Relaxed structures: amorphous Si86Mg14 oxynitride with 69% N

A learned potential made each cell by melting and quenching, and DFT then relaxed it at 0 K.

A cell of the glass, with its volume free (Mg6N40O18Si36), relaxed in r2SCAN+rVV10:
100
Lattice="10.5671 0 0 0 10.5671 0 0 0 10.5671" pbc="T T T"
N 8.055 10.231 0.008
Si 1.647 6.079 0.139
N 5.624 4.808 0.344
N 4.114 2.774 0.423
O 2.967 5.192 0.381
N 4.617 7.478 0.444
N 6.77 2.021 0.494
N 0.365 4.961 0.532
N 7.37 7.41 0.485
Mg 4.678 9.559 0.881
Mg 8.588 1.543 1.051
Si 2.663 2.261 1.069
Si 5.699 3.157 1.059
Si 7.681 8.952 1.323
N 2.551 0.639 1.376
N 1.846 7.17 1.453
Si 3.62 7.152 1.692
Si 0.772 4.351 2.109
O 6.373 9.618 2.072
N 2.328 3.53 2.353
N 8.993 8.792 2.421
N 5.298 3.469 2.744
O 3.836 5.915 2.742
O 3.939 8.435 2.699
Si 0.9 7.41 2.837
O 8.51 1.23 3.03
Si 3.821 4.328 2.95
N 10.37 3.297 3.161
N 0.511 5.752 3.249
N 0.016 0.228 3.527
Si 9.003 10.065 3.502
Si 9.883 1.755 3.884
N 1.64 8.531 3.914
Mg 6.178 10.279 3.985
Si 3.362 8.354 4.216
Si 10.253 4.664 4.278
Mg 2.003 2.864 4.437
Si 5.393 3.053 4.429
Si 1.285 10.217 4.476
N 5.237 1.426 4.727
N 3.8 4.095 4.7
O 8.768 4.952 4.68
N 2.379 0.943 4.761
O 8.02 9.997 4.814
N 4.161 9.562 5.135
O 6.627 3.726 5.231
N 3.898 7.158 5.304
Si 3.91 0.667 5.423
O 0.6 4.127 5.55
N 10.038 1.859 5.593
Si 3.775 5.515 5.766
Si 7.818 4.537 5.96
N 0.611 9.851 5.993
Si 4.523 8.418 6.406
O 5.131 5.297 6.607
O 2.409 5.585 6.637
N 7.685 6.051 6.7
N 6.143 8.522 6.691
Si 10.454 0.643 6.763
Si 10.432 3.253 6.848
N 10.558 7.033 7.045
Mg 7.588 10.019 6.987
O 4.034 0.886 7.123
N 8.748 3.566 7.05
Si 0.138 8.779 7.206
Si 6.72 7.244 7.587
Si 1.243 5.901 7.696
Si 9.014 6.53 7.655
N 0.605 1.895 7.782
N 9.556 10.029 7.813
N 3.708 8.803 7.909
N 0.491 4.449 8.155
Si 5.399 4.829 8.153
N 7.451 1.199 8.347
N 8.137 7.895 8.322
Mg 2.859 2.416 8.351
Si 7.923 2.797 8.361
O 6.644 3.803 8.364
O 1.189 9.013 8.384
Si 4.12 10.434 8.475
N 3.945 4.109 8.595
N 5.86 6.371 8.794
Si 2.482 8.26 8.961
N 1.873 6.667 9.124
O 2.741 0.584 9.151
N 9.098 5.824 9.269
Si 0.251 1.943 9.505
Si 10.084 4.517 9.624
Si 9.5 9.895 9.633
N 5.298 10.464 9.644
N 9.372 2.918 9.733
Si 6.739 0.751 9.856
Si 8.588 7.329 9.886
N 0.211 0.379 10.211
Si 4.095 4.291 10.235
O 9.846 8.362 10.182
O 1.557 2.623 10.305
O 2.557 9.055 10.407
Si 1.934 0.005 10.54
Si 5.902 6.521 10.531

A cell of the glass, with its volume free (Mg6N40O18Si36), relaxed in r2SCAN+rVV10:
100
Lattice="10.2456 0 0 0 10.2456 0 0 0 10.2456" pbc="T T T"
O 7.363 4.033 0
N 8.318 1.445 0.146
Si 3.641 1.778 0.215
N 4.959 0.727 0.391
O 2.493 9.372 0.631
Si 3.49 8.154 0.685
Si 1.525 6.049 0.897
O 6.443 6.789 0.91
Si 0.112 3.584 1.115
O 0.096 9.99 1.096
Mg 8.767 8.497 1.269
O 0.094 6.758 1.402
N 1.549 4.473 1.456
N 5.342 4.525 1.539
O 7.094 9.812 1.573
Si 7.808 1.107 1.686
N 2.776 6.938 1.678
Si 5.43 10.067 1.706
Si 7.388 4.061 1.756
N 3.546 2.489 1.861
N 4.536 8.669 1.937
N 9.104 4.378 2.019
N 6.756 2.48 2.077
N 0.687 2.296 2.202
Si 5.894 5.943 2.269
Si 5.083 3.048 2.444
Si 0.381 0.638 2.521
Si 2.141 3.258 2.496
Si 9.609 5.952 2.679
O 8.487 7.282 2.915
N 8.924 0.757 3.048
Si 3.708 7.6 3.01
O 5.499 0.657 3.133
N 7.067 5.143 3.199
O 4.966 6.643 3.407
N 1.444 10.028 3.446
N 0.477 6.026 3.917
Mg 0.861 8.041 3.946
O 4.782 3.386 4.011
O 2.047 3.817 4.023
Mg 9.645 2.837 4.096
Si 8.035 7.771 4.498
N 2.915 8.091 4.475
Si 8.51 10.172 4.545
N 7.015 9.228 4.582
Si 5.629 0.146 4.677
O 9.396 8.756 4.658
Si 2.51 9.904 4.757
Si 7.234 4.902 4.905
Si 1.489 5.133 4.97
N 4.046 0.143 5.153
N 8.024 3.454 5.188
Si 4.329 4.237 5.301
N 3.18 5.539 5.308
O 0.718 2.278 5.375
N 8.098 6.351 5.463
O 6.223 1.3 5.802
N 8.81 0.909 5.861
N 5.782 4.947 5.884
Si 3.407 7.167 5.879
Si 7.636 2.173 6.2
N 1.461 10.07 6.197
Si 0.265 1.122 6.351
O 3.945 3.086 6.483
N 0.633 5.339 6.465
Si 9.373 6.169 6.676
N 4.92 7.481 6.772
Mg 4.278 1.129 6.859
N 2.304 7.522 7.148
Si 5.459 5.919 7.244
O 9.494 7.735 7.155
Si 2.038 9.195 7.569
N 10.222 1.494 8.017
N 7.571 2.569 7.971
Si 3.465 3.658 7.992
N 3.943 5.3 8.031
N 3.623 9.803 7.996
N 1.82 3.532 8.06
N 9.113 5.148 8.061
Si 4.656 8.491 8.231
Si 0.568 4.766 8.33
O 8.402 9.968 8.289
Si 2.769 6.544 8.497
Si 9.343 8.621 8.515
N 6.58 5.742 8.557
Si 7.808 4.321 8.679
Si 8.679 1.274 8.765
N 0.771 9.166 8.815
O 6.126 8.464 8.949
Si 1.01 2.397 8.982
N 4.325 2.867 9.236
N 1.463 5.967 9.389
N 3.862 7.471 9.447
Si 6.991 7.209 9.588
N 10.191 3.525 9.705
N 8.562 7.721 9.712
Mg 6.293 2.066 9.781
N 1.989 1.38 9.938
Mg 5.031 4.867 9.854
Si 1.281 10.065 10.153

A cell of the glass, with its volume free (Mg6N40O18Si36), relaxed in r2SCAN+rVV10:
100
Lattice="10.6571 0 0 0 10.6571 0 0 0 10.6571" pbc="T T T"
O 0.944 2.754 0.146
Si 9.653 5.433 0.089
Si 6.676 3.959 0.178
N 3.295 9.519 0.233
N 3.406 4.056 0.269
O 3.768 6.886 0.541
Si 8.365 8.314 0.461
Si 0.675 7.04 0.632
N 9.603 7.119 0.604
N 0.645 5.304 0.73
N 5.842 2.59 0.822
N 5.931 5.254 1.065
Si 4.173 5.369 1.108
O 8.872 9.704 1.093
Si 8.613 0.692 1.155
N 5.736 10.414 1.212
Si 3.207 8.22 1.352
O 1.803 0.79 1.462
N 6.981 7.847 1.452
Si 0.721 2.022 1.643
N 1.566 7.892 1.84
O 10.005 1.216 1.866
Si 6.046 1.332 1.959
Si 6.849 6.248 2.061
Si 5.937 9.016 2.178
N 7.602 1.163 2.47
O 3.502 5.216 2.542
O 8.323 5.696 2.589
N 4.288 8.511 2.651
N 0.954 3.055 2.904
O 4.786 1.457 3.067
Mg 2.845 3.567 3.439
O 5.958 6.383 3.438
Si 1.237 7.816 3.588
O 6.432 9.051 3.773
Si 9.176 6.268 3.898
Mg 8.845 1.031 4.014
N 10.199 7.745 3.98
Mg 4.047 5.9 4.227
Si 0.176 3.485 4.334
Si 3.971 8.8 4.314
N 2.183 9.128 4.372
N 10.221 5.121 4.534
N 2.039 6.625 4.503
Si 6.415 7.555 4.516
Si 4.511 1.185 4.643
O 4.36 4.033 4.665
N 7.986 7.118 4.893
N 2.77 1.577 5.047
N 9.867 2.365 5.173
Si 9.141 8.385 5.229
N 8.959 10.055 5.201
N 4.232 10.227 5.221
N 1.579 3.979 5.339
N 4.839 7.553 5.321
Si 2.472 10.569 5.298
Si 1.036 5.603 5.439
N 5.613 1.828 5.697
Si 4.995 3.351 5.976
Si 2.301 2.79 6.28
Mg 1.92 7.982 6.269
O 6.089 4.296 6.64
O 1.591 10.229 6.658
Si 10.069 2.269 6.824
N 0.996 6.37 6.948
Si 8.882 10.055 6.884
O 3.69 3.197 7.031
N 9.138 8.305 7.04
Mg 5.571 0.403 7.077
Si 4.863 7.589 7.105
N 1.113 2.186 7.335
N 6.416 8.228 7.426
O 3.449 8.297 7.473
N 9.912 0.606 7.639
N 7.547 0.087 7.773
Si 0.984 0.57 7.907
O 4.785 6.138 7.861
N 8.884 2.91 7.971
Si 7.908 7.409 7.989
Si 5.938 5.002 8.084
N 7.525 5.709 8.165
Si 0.852 5.951 8.533
Si 8.541 1.298 8.706
Si 8.653 4.476 8.711
Si 6.749 9.439 8.668
O 1.801 4.708 9.013
N 9.97 5.476 9.026
N 5.297 10.148 8.986
Mg 2.53 8.765 9.12
N 5.715 3.837 9.35
N 1.482 10.569 9.315
N 7.847 8.393 9.481
O 1.254 7.272 9.662
N 8.329 1.239 10.284
N 3.794 1.315 10.299
Si 4.526 2.856 10.37
N 8.316 4.358 10.494
Si 4.73 10.497 10.487
Si 1.713 4.184 10.565
Si 2.361 0.385 10.655

A cell of the glass, with its volume free (Mg6N40O18Si36), relaxed in r2SCAN+rVV10:
100
Lattice="10.5698 0 0 0 10.5698 0 0 0 10.5698" pbc="T T T"
O 2.308 3.14 0.337
Si 5.81 4.14 0.346
Si 9.692 0.8 0.503
N 1.886 6.12 0.482
N 9.55 7.156 0.501
Mg 6.448 9.268 0.568
O 7.082 5.267 0.66
Si 0.279 5.917 0.749
Si 10.041 8.828 0.684
N 2.711 0.661 1.304
N 8.72 10.073 1.315
N 0.939 8.841 1.467
N 0.205 1.723 1.587
Si 1.939 2.113 1.586
N 5.473 3.676 1.994
Mg 2.328 7.112 2.134
O 6.062 8.02 2.06
N 3.515 8.788 2.073
Si 2.141 9.845 2.111
Mg 5.766 6.048 2.277
O 0.2 5.596 2.366
N 8.551 3.576 2.672
Si 9.803 2.329 2.901
N 2.538 3.031 2.949
Si 4.825 8.564 2.962
Si 8.66 9.988 3.01
Si 4.009 3.94 3.055
Si 6.884 3.638 3.189
N 3.705 5.675 3.173
O 9.363 8.537 3.218
Si 9.762 4.728 3.342
N 9.165 0.953 3.613
N 6.58 5.163 3.819
N 1.764 10.125 3.795
N 0.066 3.393 3.931
N 7.228 10.078 3.955
N 6.555 2.232 4.183
N 9.166 5.879 4.382
Si 7.742 1.076 4.524
Si 1.665 3.315 4.509
Si 9.238 7.577 4.516
O 4.425 3.502 4.633
N 5.07 8.55 4.603
Si 3.009 5.918 4.725
O 4.103 0.855 4.86
Si 7.527 5.899 4.935
N 2.551 7.594 4.941
Si 2.45 0.615 5.021
Si 1.349 8.895 4.97
N 7.62 7.624 5.1
Si 5.117 2.131 5.174
Si 6.649 9.023 5.185
N 1.992 4.786 5.332
N 10.478 8.145 5.504
N 1.798 2.037 5.598
Si 3.991 8.006 5.787
O 4.457 6.335 5.958
O 8.074 1.16 6.097
N 1.763 10.041 6.204
N 7.206 5.298 6.517
N 6.343 9.731 6.639
N 5.621 1.999 6.901
Si 6.816 0.656 7.062
Si 5.664 5.804 7.08
Mg 1.119 4.792 7.171
Si 10.25 7.595 7.163
N 10.009 5.905 7.259
N 3.7 8.658 7.315
Mg 1.251 1.3 7.41
Si 8.533 5.136 7.656
Si 2.147 9.284 7.658
O 4.921 4.54 7.752
N 8.889 8.509 7.761
O 1.063 8.085 7.931
N 5.908 7.283 7.955
Si 5.082 2.981 8.198
N 8.654 3.534 8.293
Si 7.526 7.645 8.415
N 7.615 0.688 8.59
N 0.792 2.93 8.626
Si 4.671 8.251 8.643
O 3.582 2.481 8.712
O 2.184 10.503 8.705
O 2.516 4.87 8.818
N 7.941 6.109 8.949
Si 8.645 9.833 8.878
Si 7.748 2.315 9.17
Si 2.281 3.297 9.319
Si 9.926 3.364 9.486
O 3.704 7.243 9.471
N 6.158 2.987 9.616
O 7.501 8.772 9.65
O 4.968 9.45 9.725
N 10.016 10.092 9.871
Si 3.124 5.864 10.019
Mg 3.42 0.032 10.156
N 8.977 2.148 10.332
N 9.896 4.766 10.467
Si 8.529 5.853 10.478
O 4.5 5.073 10.566

A cell of the glass, with its volume free (Mg6N40O18Si36), relaxed in r2SCAN+rVV10:
100
Lattice="10.5322 0 0 0 10.5322 0 0 0 10.5322" pbc="T T T"
N 0.088 2.495 0.199
N 5.184 8.078 0.309
Si 1.791 2.743 0.486
Si 1.523 7.294 0.477
O 2.602 1.145 0.731
Si 7.516 4.91 0.691
Si 6.865 1.982 0.796
N 8.866 9.796 0.888
Si 1.421 10.48 0.943
O 1.954 8.848 1.305
N 9.102 4.751 1.364
N 3.619 5.053 1.372
N 8.409 1.852 1.517
Si 9.571 3.082 1.485
N 1.032 6.082 1.56
O 7.08 8.099 1.917
N 6.442 4.894 1.988
Si 5.494 8.337 1.979
Si 9.29 0.492 2.064
N 0.512 0.646 2.21
N 1.814 3.227 2.165
Si 2.155 4.905 2.216
O 9.484 7.47 2.217
Si 8.514 8.748 2.195
N 5.8 2.09 2.276
Si 4.898 5.457 2.311
Si 9.977 5.945 2.255
N 4.766 9.809 2.38
Si 6.246 3.573 3.108
N 4.827 7.033 3.078
Mg 3.091 8.71 3.066
Si 5.253 0.674 3.225
Si 0.944 2.07 3.17
N 9.978 2.812 3.279
N 8.797 10.041 3.367
O 2.28 5.482 3.749
N 4.88 4.427 3.818
N 10.04 5.397 3.873
O 7.604 3.527 3.981
O 3.977 1.094 4.176
O 6.429 0.364 4.328
Si 9.16 3.927 4.325
O 7.44 8.375 4.391
O 1.583 1.682 4.606
Si 5.27 5.935 4.586
N 2.105 9.502 4.589
Si 7.714 9.983 4.69
Si 0.97 5.604 4.794
O 6.875 5.976 4.864
Si 2.677 0.506 4.993
Mg 3.285 4.235 5.421
Si 7.544 7.268 5.53
N 1.071 7.068 5.643
O 1.303 4.375 5.741
Si 1.94 8.503 5.944
O 9.138 4.026 5.956
N 4.402 5.936 5.982
N 8.867 6.875 6.421
N 8.049 10.026 6.367
O 6.335 7.898 6.558
N 3.545 8.43 6.625
N 2.859 0.463 6.719
Si 4.705 7.244 6.924
Si 10.502 7.115 7.004
Si 8.948 5.226 7.112
Mg 9.813 0.058 7.183
N 3.132 3.246 7.153
N 0.706 8.807 7.365
Si 6.869 9.325 7.428
Si 3.908 9.876 7.509
N 5.519 10.299 7.636
Si 2.427 1.787 7.697
Mg 1.206 4.117 7.799
O 7.561 4.795 7.814
N 10.408 5.653 7.897
N 0.745 1.865 8.002
O 5.922 2.986 7.988
Mg 6.821 1.356 8.315
Si 4.319 3.182 8.335
N 5.076 7.29 8.553
N 8.847 0.751 8.948
O 3.711 1.687 8.937
Si 6.49 4.416 9.033
N 7.433 8.804 9.034
Si 1.285 9.146 8.992
N 3.106 9.333 9.105
N 4.727 4.58 9.247
Si 10.392 1.378 9.405
Si 6.414 7.496 9.666
Si 3.947 7.888 9.662
N 2.228 3.891 9.898
O 0.584 7.916 9.861
N 0.738 10.467 9.917
N 7.054 5.973 10.011
Si 7.95 10.205 10.015
N 2.824 6.703 10.069
Si 3.399 5.048 10.201
Mg 4.385 0.336 10.376
N 6.483 0.637 10.36
N 7.12 3.44 10.372

A cell of the glass, with its volume free (Mg6N40O18Si36), relaxed in r2SCAN+rVV10:
100
Lattice="10.3195 0 0 0 10.3195 0 0 0 10.3195" pbc="T T T"
Si 3.751 3.81 0.048
N 9.884 2.854 0.086
N 10.019 7.751 0.108
O 9.67 10.314 0.135
Si 6.349 5.219 0.325
N 2.384 9.247 0.377
O 2.268 3.624 0.634
O 0.43 5.41 0.671
Si 8.922 8.897 0.651
N 8.002 5.676 0.814
Si 0.667 3.814 0.939
Si 9.717 1.426 0.984
N 4.733 4.884 1.003
Mg 4.355 8.775 1.235
N 5.976 0.08 1.289
Mg 1.409 7.441 1.316
Si 4.776 1.351 1.503
Si 1.932 10.257 1.666
O 8.344 1.471 1.874
N 0.736 1.183 2.08
O 8.424 8.906 2.134
N 3.469 0.521 2.333
Si 4.042 5.752 2.373
O 0.306 3.68 2.539
Si 8.102 5.456 2.474
N 2.395 6.157 2.548
N 4.834 7.277 2.539
Si 7 0.879 2.559
N 5.788 2.184 2.577
O 1.272 9.032 2.639
O 6.861 4.537 2.738
Si 0.752 2.359 3.397
N 9.049 6.25 3.428
Si 5.786 3.582 3.536
N 4.335 4.485 3.615
Mg 7.632 8.422 3.795
N 2.382 2.423 3.918
N 7.094 0.142 4.049
Si 3.236 0.957 4.019
Si 2.021 6.388 4.183
Si 4.778 7.621 4.219
Si 0.949 9.148 4.233
Si 3.023 3.877 4.546
O 4.803 9.228 4.584
O 9.974 10.055 4.64
N 0.776 7.499 4.686
N 1.589 4.793 4.791
N 6.265 7.059 4.797
N 2.277 10.076 4.823
N 10.148 2.441 4.943
O 6.582 3.309 4.93
Si 9.638 6.626 4.899
Si 5.756 0.149 5.041
N 4.569 1.417 5
N 3.341 7.058 5.093
O 8.649 7.84 5.465
Si 9.759 0.874 5.846
Si 0.409 3.933 5.766
N 9.776 5.399 6.143
N 3.562 3.771 6.173
Si 6.133 6.636 6.352
Si 4.218 2.215 6.498
Si 6.818 3.431 6.517
Si 2.227 10.223 6.526
O 6.134 0.143 6.637
Si 3.06 7.379 6.809
N 0.722 0.684 6.937
Si 8.562 8.502 6.947
N 8.623 10.183 6.923
N 6.442 5.064 6.966
N 8.143 2.47 7.063
N 3.121 1.221 7.316
N 4.719 7.08 7.32
Si 7.382 0.926 7.429
N 1.159 3.469 7.412
N 5.573 2.586 7.457
Si 2.622 4.495 7.455
N 1.918 6.118 7.455
Si 0.152 6.208 7.519
O 7.083 7.801 7.463
N 2.484 8.851 7.453
O 9.908 7.79 7.624
Si 1.53 1.819 7.912
Si 5.48 4.996 8.405
Si 5.63 7.755 8.618
N 3.812 4.432 8.739
Mg 8.8 3.49 8.823
O 9.549 5.517 8.771
N 6.91 1.014 9.122
Mg 3.352 10.205 9.068
Si 5.849 2.364 9.169
Mg 0.813 9.389 9.212
O 1.611 1.126 9.356
N 5.927 6.338 9.443
N 5.108 9.122 9.409
N 6.535 3.914 9.487
O 7.639 8.859 9.937
Si 6.446 9.962 10.027
N 4.493 2.163 10.284
Si 9.484 6.177 10.314
